Relaxed point defects in HfTi5N5 (C2/m)

Each is one defect in a periodic cell, named by the atoms that it adds and removes. Nearby atoms may have rearranged, and its site needn't be the most stable one. Unless it was free, the lattice is the bulk crystal's, which may come from another functional.

Ho in place of one Hf atom (Hf7HoN40Ti40), relaxed in r2SCAN:
88
Lattice="9.5902 0 -0.0013 1.9246 8.6274 -5.728 -1.9246 8.6274 5.728" pbc="T T T"
Ti 4.766 8.627 -4.812
N 9.508 8.627 -4.719
Ti 2.978 6.466 -3.817
N 7.679 6.468 -3.781
Ti 7.739 8.627 -3.804
Ti 2.978 10.789 -3.817
N 7.679 10.787 -3.781
N 2.924 8.627 -3.719
Ti 0.962 4.314 -2.864
Ti 5.755 6.464 -2.862
Ti 10.544 8.627 -2.857
Ti 5.755 10.791 -2.862
N 8.63 4.318 -1.95
N 8.63 12.937 -1.95
Ti 3.745 4.313 -1.911
N 3.833 6.469 -1.946
Ti 8.532 6.474 -1.914
Ti 3.751 8.627 -1.89
N 8.625 8.627 -1.947
N 3.833 10.786 -1.946
Ti 8.532 10.781 -1.914
Ti 3.745 12.942 -1.911
N 6.736 2.159 -0.977
N 1.942 4.319 -0.976
N 6.733 6.47 -0.977
N 1.944 8.627 -0.972
N 6.733 10.785 -0.977
N 1.942 12.936 -0.976
N 6.736 15.096 -0.977
Ti 1.962 2.164 -0.918
Ti 6.758 4.315 -0.92
Ti 1.965 6.472 -0.916
Ti 6.755 8.627 -0.925
Ti 1.965 10.783 -0.916
Ti 6.758 12.94 -0.92
Ti 1.962 15.091 -0.918
Ho 0 0 0
N 4.795 0 -0.001
N 0 2.223 0
Hf 4.795 2.159 -0.001
Hf 0 4.338 0
N 4.795 4.314 -0.001
N 0 6.483 0
Hf 4.795 6.467 -0.001
Hf 0 8.627 0
N 4.795 8.627 -0.001
N 0 10.771 0
Hf 4.795 10.787 -0.001
Hf 0 12.917 0
N 4.795 12.941 -0.001
N 0 15.031 0
Hf 4.795 15.096 -0.001
Ti 7.629 2.164 0.916
Ti 2.832 4.315 0.919
Ti 7.625 6.472 0.915
Ti 2.835 8.627 0.924
Ti 7.625 10.783 0.915
Ti 2.832 12.94 0.919
Ti 7.629 15.091 0.916
N 2.854 2.159 0.976
N 7.649 4.319 0.975
N 2.857 6.47 0.976
N 7.647 8.627 0.971
N 2.857 10.785 0.976
N 7.649 12.936 0.975
N 2.854 15.096 0.976
N 0.96 4.318 1.949
Ti 5.845 4.313 1.909
Ti 1.059 6.474 1.913
N 5.758 6.469 1.945
N 0.966 8.627 1.946
Ti 5.84 8.627 1.889
Ti 1.059 10.781 1.913
N 5.758 10.786 1.945
N 0.96 12.937 1.949
Ti 5.845 12.942 1.909
Ti -0.962 4.314 2.864
Ti 3.835 6.464 2.861
Ti -0.954 8.627 2.856
Ti 3.835 10.791 2.861
N 6.666 8.627 3.717
N 1.911 6.468 3.78
Ti 6.613 6.466 3.816
Ti 1.851 8.627 3.803
N 1.911 10.787 3.78
Ti 6.613 10.789 3.816
N 0.082 8.627 4.718
Ti 4.824 8.627 4.811

Ho in place of one Ti atom (Hf8HoN40Ti39), relaxed in r2SCAN:
88
Lattice="9.5902 0 -0.0013 1.9246 8.6274 -5.728 -1.9246 8.6274 5.728" pbc="T T T"
N 9.516 8.627 -4.88
Ti 4.791 8.627 -4.838
Ti 3.022 6.47 -3.828
N 7.672 6.471 -3.788
N 3.006 8.627 -3.835
Ti 7.722 8.627 -3.84
Ti 3.022 10.785 -3.828
N 7.672 10.783 -3.788
Ti 0.962 4.372 -2.864
Ti 5.757 6.467 -2.865
Ho 0.962 8.627 -2.864
Ti 5.757 10.788 -2.865
Ti 0.962 12.882 -2.864
Ti 3.744 4.327 -1.912
N 8.629 4.328 -1.948
N 3.842 6.471 -1.942
Ti 8.493 6.47 -1.901
Ti 3.793 8.627 -1.889
N 8.509 8.627 -1.894
N 3.842 10.783 -1.942
Ti 8.493 10.785 -1.901
Ti 3.744 12.927 -1.912
N 8.629 12.927 -1.948
N 6.73 2.163 -1
N 1.943 4.325 -0.973
N 6.722 6.465 -0.963
N 6.722 10.79 -0.963
N 1.943 12.93 -0.973
N 6.73 15.092 -1
Ti 1.961 2.17 -0.929
Ti 6.754 4.316 -0.92
Ti 1.984 6.468 -0.869
Ti 6.724 8.627 -0.891
Ti 1.984 10.787 -0.869
Ti 6.754 12.939 -0.92
Ti 1.961 15.085 -0.929
N 1.999 8.627 -0.85
Hf 4.794 2.162 -0.011
N 9.594 2.157 -0.017
Hf 0 4.314 0
N 4.795 4.314 -0.001
N -0.004 6.471 0.015
Hf 4.797 6.465 0.009
Hf -0.012 8.627 0.048
N 4.787 8.627 0.032
N -0.004 10.784 0.015
Hf 4.797 10.79 0.009
Hf 0 12.941 0
N 4.795 12.941 -0.001
Hf 4.794 15.092 -0.011
N 9.594 15.098 -0.017
Ti 7.607 2.16 0.867
Ti 2.836 4.312 0.919
Ti 7.629 6.458 0.928
Ti 7.629 10.797 0.928
Ti 2.836 12.943 0.919
Ti 7.607 15.095 0.867
N 2.868 2.163 0.962
N 7.648 4.302 0.972
N 2.86 6.464 0.999
Ti 2.857 8.627 0.982
N 7.637 8.627 0.985
N 2.86 10.791 0.999
N 7.648 12.953 0.972
N 2.868 15.092 0.962
N 0.961 4.299 1.946
Ti 5.846 4.3 1.91
Ti 1.045 6.453 1.921
N 5.76 6.456 1.948
Ti 5.846 8.627 1.915
Ti 1.045 10.801 1.921
N 5.76 10.799 1.948
N 0.961 12.955 1.946
Ti 5.846 12.955 1.91
N 0.968 8.627 1.96
Ti 3.833 6.447 2.863
Ti -0.962 8.627 2.864
Ti 3.833 10.808 2.863
N 1.906 6.456 3.778
Ti 6.62 6.453 3.805
Ti 1.82 8.627 3.812
N 6.698 8.627 3.766
N 1.906 10.799 3.778
Ti 6.62 10.801 3.805
N 0.029 8.627 4.742
Ti 4.808 8.627 4.745
N 2.879 8.627 5.694
Hf 7.678 8.627 5.678

Ho in place of one N atom (Hf8HoN39Ti40), relaxed in r2SCAN:
88
Lattice="9.5902 0 -0.0013 1.9246 8.6274 -5.728 -1.9246 8.6274 5.728" pbc="T T T"
Hf 1.924 8.649 -5.704
Ti 4.846 8.715 -4.973
N 9.592 8.648 -4.742
Ti 2.984 6.345 -3.855
Ti 2.948 10.957 -3.861
N 7.602 6.495 -3.765
Ti 7.785 8.733 -3.846
N 7.662 10.838 -3.793
Ti 5.793 7.429 -2.967
Ti 5.732 10.766 -2.902
Ti 5.71 5.525 -2.849
Ti 10.382 8.643 -2.805
N 3.835 6.349 -1.99
Ho 3.678 8.69 -2.034
N 3.797 10.942 -1.974
N 8.593 12.979 -1.956
Ti 3.654 4.243 -1.921
N 8.629 4.303 -1.947
Ti 8.481 6.464 -1.919
N 8.582 8.678 -1.924
Ti 8.505 10.833 -1.911
Ti 3.715 13.01 -1.945
N 6.737 2.173 -0.965
N 1.882 4.328 -0.982
N 6.684 6.487 -1.012
Ti 1.882 10.817 -0.98
N 6.701 10.825 -0.978
N 1.899 12.984 -1.021
N 6.724 15.127 -0.972
Ti 1.925 2.161 -0.916
Ti 6.76 4.276 -0.863
Ti 1.885 6.481 -0.946
N 1.798 8.648 -0.947
Ti 6.745 8.714 -0.865
Ti 6.725 12.971 -0.927
Ti 1.937 15.148 -0.925
N 4.786 12.959 -0.075
Hf 4.787 2.2 -0.02
N 9.574 2.186 0.019
Hf 9.556 4.35 -0.01
Hf 4.758 6.487 -0.027
N 9.542 6.496 -0.002
Hf 9.514 8.649 0.027
Hf 4.75 10.821 -0.019
N 9.545 10.809 -0.01
Hf 9.549 12.965 -0.025
Hf 4.78 15.115 -0.01
N 9.578 15.12 0.013
N 4.751 4.332 0.057
N 4.752 8.665 0.094
Ti 2.786 12.896 0.834
N 2.839 2.205 0.945
Ti 2.819 4.346 0.895
Ti 7.581 6.504 0.927
Ti 2.778 8.654 0.897
N 2.804 10.798 0.942
Ti 7.588 10.808 0.921
Ti 7.633 15.13 0.936
Ti 7.64 2.177 0.962
N 7.628 4.348 1.003
N 2.82 6.496 0.955
N 7.602 8.651 1.02
N 7.635 12.971 0.953
N 2.86 15.107 0.983
Ti 5.815 4.348 1.919
N 0.931 4.386 1.931
Ti 1.03 6.501 1.897
N 5.713 6.505 1.943
N 0.921 8.657 1.934
Ti 5.812 8.661 1.94
Ti 1.013 10.808 1.884
N 5.717 10.791 1.948
N 0.887 12.895 1.922
Ti 5.864 12.882 1.896
Ti 8.58 4.384 2.855
Ti 3.812 6.506 2.854
Ti 8.603 8.643 2.876
Ti 3.807 10.918 2.852
Ti 8.577 12.939 2.85
N 1.899 6.52 3.766
Ti 6.601 6.51 3.828
Ti 1.804 8.659 3.777
N 6.697 8.656 3.815
N 1.887 10.783 3.761
Ti 6.617 10.801 3.838
N -0.011 8.65 4.7
Ti 4.831 8.657 4.837
N 2.889 8.673 5.632
